Relaxed point defects in Ag4Zn3Al2 (P-1)

Each is one defect in a periodic cell, named by the atoms that it adds and removes. Nearby atoms may have rearranged, and its site needn't be the most stable one. Unless it was free, the lattice is the bulk crystal's, which may come from another functional.

One interstitial O atom (Ag32Al16OZn24), relaxed in r2SCAN with the lattice free:
73
Lattice="8.0766 0.0512 -6.81 -1.7968 8.5355 -6.7276 16.1494 17.1995 -13.5575" pbc="T T T"
Al 22.533 20.031 -22.557
Zn 20.139 21.481 -22.58
Ag 17.662 22.782 -22.647
Al 17.624 20.004 -22.526
Zn 19.312 17.228 -20.343
Ag 16.867 18.615 -20.292
Ag 21.81 18.642 -20.328
Ag 19.285 20.063 -20.343
Zn 16.837 21.459 -20.327
Ag 14.391 22.825 -20.315
Zn 14.383 25.705 -20.298
Ag 13.538 15.876 -18.056
Ag 18.482 15.899 -18.07
Zn 15.988 17.224 -18.089
Zn 20.956 17.246 -18.101
Al 13.609 18.642 -18.059
Al 18.541 18.67 -18.107
Zn 13.513 21.464 -18.079
Ag 15.984 20.159 -18.013
Zn 17.028 12.889 -15.854
Ag 9.588 14.198 -15.869
Ag 14.508 14.297 -15.913
Ag 16.947 18.53 -15.873
Al 9.447 11.453 -15.785
Al 14.616 11.63 -15.762
Zn 12.056 12.888 -15.813
Al 12.004 15.717 -15.784
Al 16.91 15.726 -15.816
Zn 9.619 17.124 -15.766
Zn 14.524 17.175 -15.812
Ag 12.055 18.492 -15.835
Ag 8.814 9.989 -13.557
Ag 16.116 11.456 -13.608
Zn 8.756 12.916 -13.571
Zn 13.667 12.875 -13.584
Ag 11.255 14.346 -13.559
Ag 8.72 15.756 -13.561
Ag 13.675 15.762 -13.594
Zn 11.226 8.563 -13.511
Ag 11.174 11.538 -13.528
Ag 6.316 14.29 -13.541
Ag 13.663 10.052 -13.44
Al 5.51 10.014 -11.385
Al 12.93 14.362 -11.363
Ag 5.486 7.231 -11.27
Ag 10.436 7.264 -11.277
Zn 7.981 8.585 -11.329
Zn 12.867 8.629 -11.276
Al 10.502 10.072 -11.321
Ag 8.05 11.571 -11.286
Zn 5.471 12.927 -11.304
Zn 10.423 12.959 -11.317
Al 7.989 14.334 -11.342
Ag 12.866 11.612 -11.204
O 5.78 10.128 -9.626
Zn 8.899 4.319 -9.067
Ag 6.429 5.587 -9.125
Ag 8.976 9.896 -9.114
Al 3.911 7.121 -9.013
Al 8.92 7.119 -9.045
Zn 1.382 8.444 -9.015
Zn 6.573 8.352 -9.008
Ag 3.543 9.867 -8.926
Ag 8.077 2.916 -6.802
Zn 5.623 4.314 -6.797
Ag 3.18 5.673 -6.769
Ag 0.647 7.103 -6.776
Ag 5.565 7.185 -6.821
Zn 8.066 8.632 -6.806
Al -0.083 5.72 -4.556
Al 4.854 5.774 -4.576
Ag 4.822 2.997 -4.474
Zn 2.306 4.289 -4.534
